Relaxed structures from a DFT study of these cases:
- cleavage on the (310) plane of RuAl (Pm-3m)
- the (310) surface of RuAl (Pm-3m); cut between atomic planes 0.94 Å apart, with Ru and Al outermost on both sides

They can include metastable forms, forms that only their symmetry keeps from distorting, and reference structures, such as a clean host or a free molecule. Many lattices were held, and may come from another functional. Learned potentials proposed many of the starting structures, and made any amorphous part.

A slab (17 Al and 17 Ru atoms), relaxed in r2SCAN with the first 10 atoms held:
34
Lattice="2.981 0 0 0 9.4266 0 0 0 27.6" pbc="T T F"
Ru 0 0.943 11.906
Al 1.49 5.656 11.906
Ru 0 3.771 12.849
Al 1.49 8.484 12.849
Al 1.49 1.885 13.791
Ru 0 6.599 13.791
Ru 0 0 14.734
Al 1.49 4.713 14.734
Ru 0 2.828 15.677
Al 1.49 7.541 15.677
Ru 0 2.975 6.401
Al 1.49 7.304 6.45
Al 1.49 1.022 7.246
Ru 0 5.448 7.169
Ru 0 8.503 8.007
Al 1.49 3.7 8.296
Ru 0 1.846 9.129
Al 1.49 6.594 9.055
Ru 0 4.735 10.048
Al 1.49 9.382 9.995
Al 1.49 2.831 10.99
Ru 0 7.534 10.952
Al 1.49 0.94 16.593
Ru 0 5.664 16.63
Ru 0 8.462 17.535
Al 1.49 3.816 17.587
Ru 0 1.925 18.454
Al 1.49 6.603 18.527
Al 1.49 0.07 19.287
Ru 0 4.694 19.576
Al 1.49 2.748 20.337
Ru 0 7.749 20.413
Al 1.49 5.893 21.133
Ru 0 0.796 21.181

A slab (17 Al and 17 Ru atoms), relaxed in r2SCAN with the first 8 atoms held:
34
Lattice="2.981 0 0 0 9.4266 0 0 0 28.5" pbc="T T F"
Ru 0 3.771 12.849
Al 1.49 8.484 12.849
Al 1.49 1.885 13.791
Ru 0 6.599 13.791
Ru 0 0 14.734
Al 1.49 4.713 14.734
Ru 0 2.828 15.677
Al 1.49 7.541 15.677
Ru 0 3.004 6.456
Al 1.49 0.96 7.275
Ru 0 5.526 7.284
Ru 0 8.388 8.048
Al 1.49 3.746 8.315
Ru 0 1.861 9.117
Al 1.49 6.569 9.093
Al 1.49 9.377 9.966
Ru 0 4.721 10.082
Ru 0 7.541 10.944
Al 1.49 2.812 10.998
Ru 0 0.928 11.886
Al 1.49 5.678 11.938
Al 1.49 0.928 16.604
Ru 0 5.659 16.625
Al 1.49 3.788 17.566
Ru 0 8.476 17.568
Ru 0 1.89 18.454
Al 1.49 6.602 18.513
Al 1.49 0.041 19.427
Ru 0 4.685 19.521
Al 1.49 2.812 20.313
Ru 0 7.579 20.458
Al 1.49 5.755 21.135
Ru 0 1.034 21.309
Al 1.49 8.685 22.101

A slab (17 Al and 17 Ru atoms, net moment 3.1 μB), relaxed in r2SCAN with the first 10 atoms held:
34
Lattice="2.981 0 0 0 9.4266 0 0 0 27.6" pbc="T T F"
Ru 0 0.943 11.906
Al 1.491 5.656 11.906
Ru 0 3.771 12.849
Al 1.491 8.484 12.849
Al 1.491 1.885 13.791
Ru 0 6.599 13.791
Ru 0 0 14.734
Al 1.491 4.713 14.734
Ru 0 2.828 15.677
Al 1.491 7.541 15.677
Ru 0 2.988 6.395
Al 1.491 7.317 6.441
Ru 0 5.447 7.15
Al 1.491 0.988 7.238
Ru 0 8.488 8.014
Al 1.491 3.717 8.309
Ru 0 1.856 9.1
Al 1.491 6.593 9.069
Al 1.491 9.393 9.993
Ru 0 4.735 10.054
Al 1.491 2.823 10.984
Ru 0 7.541 10.954
Al 1.491 0.948 16.599
Ru 0 5.657 16.629
Ru 0 8.463 17.529
Al 1.491 3.804 17.589
Ru 0 1.915 18.482
Al 1.491 6.604 18.514
Al 1.491 0.053 19.274
Ru 0 4.709 19.569
Al 1.491 2.782 20.345
Ru 0 7.751 20.433
Al 1.491 5.881 21.142
Ru 0 0.782 21.188
